Relaxed surfaces of Ta3Te2 (I4/mmm)

Miller indices refer to the conventional cell with roughly a = 3.5 Å, c = 18.5 Å. A slab's termination, or an adsorbate's site, needn't be the most stable one. Unless it was free, the lattice is the bulk crystal's, which may come from another functional.

A (001) slab (Ta3Te2), relaxed in RPBE:
5
Lattice="3.4751 0 0 0 3.4751 0 0 0 20.9886" pbc="T T F"
Te 0 0 7.417
Ta 1.738 1.738 8.984
Ta 0 0 10.494
Ta 1.738 1.738 12.004
Te 0 0 13.572

A (001) slab with H added as an adsorbate (HTa12Te8), relaxed in RPBE with the first 12 atoms held:
21
Lattice="6.9502 0 0 0 6.9502 0 0 0 20.9886" pbc="T T F"
Te 0 0 6.167
Te 3.475 0 6.167
Te 0 3.475 6.167
Te 3.475 3.475 6.167
Ta 1.738 1.738 7.734
Ta 5.213 1.738 7.734
Ta 1.738 5.213 7.734
Ta 5.213 5.213 7.734
Ta 0 0 9.244
Ta 3.475 0 9.244
Ta 0 3.475 9.244
Ta 3.475 3.475 9.244
Ta 5.213 5.213 10.726
Ta 5.213 1.738 10.78
Ta 1.738 5.213 10.78
Ta 1.738 1.738 10.911
Te 3.515 3.515 12.321
Te 6.911 3.515 12.321
Te 3.515 6.91 12.321
Te 6.911 6.91 12.321
H 1.738 1.738 12.736

A (001) slab with O added as an adsorbate (OTa12Te8), relaxed in RPBE with the first 12 atoms held:
21
Lattice="6.9502 0 0 0 6.9502 0 0 0 20.9886" pbc="T T F"
Te 0 0 6.167
Te 3.475 0 6.167
Te 0 3.475 6.167
Te 3.475 3.475 6.167
Ta 1.738 1.738 7.734
Ta 5.213 1.738 7.734
Ta 1.738 5.213 7.734
Ta 5.213 5.213 7.734
Ta 0 0 9.244
Ta 3.475 0 9.244
Ta 0 3.475 9.244
Ta 3.475 3.475 9.244
Ta 5.213 5.213 10.745
Ta 5.21 1.735 10.791
Ta 1.735 5.21 10.791
Ta 1.734 1.734 10.887
Te 3.58 3.58 12.317
Te 6.84 3.584 12.317
Te 3.584 6.84 12.317
Te 6.842 6.842 12.317
O 1.732 1.732 12.784
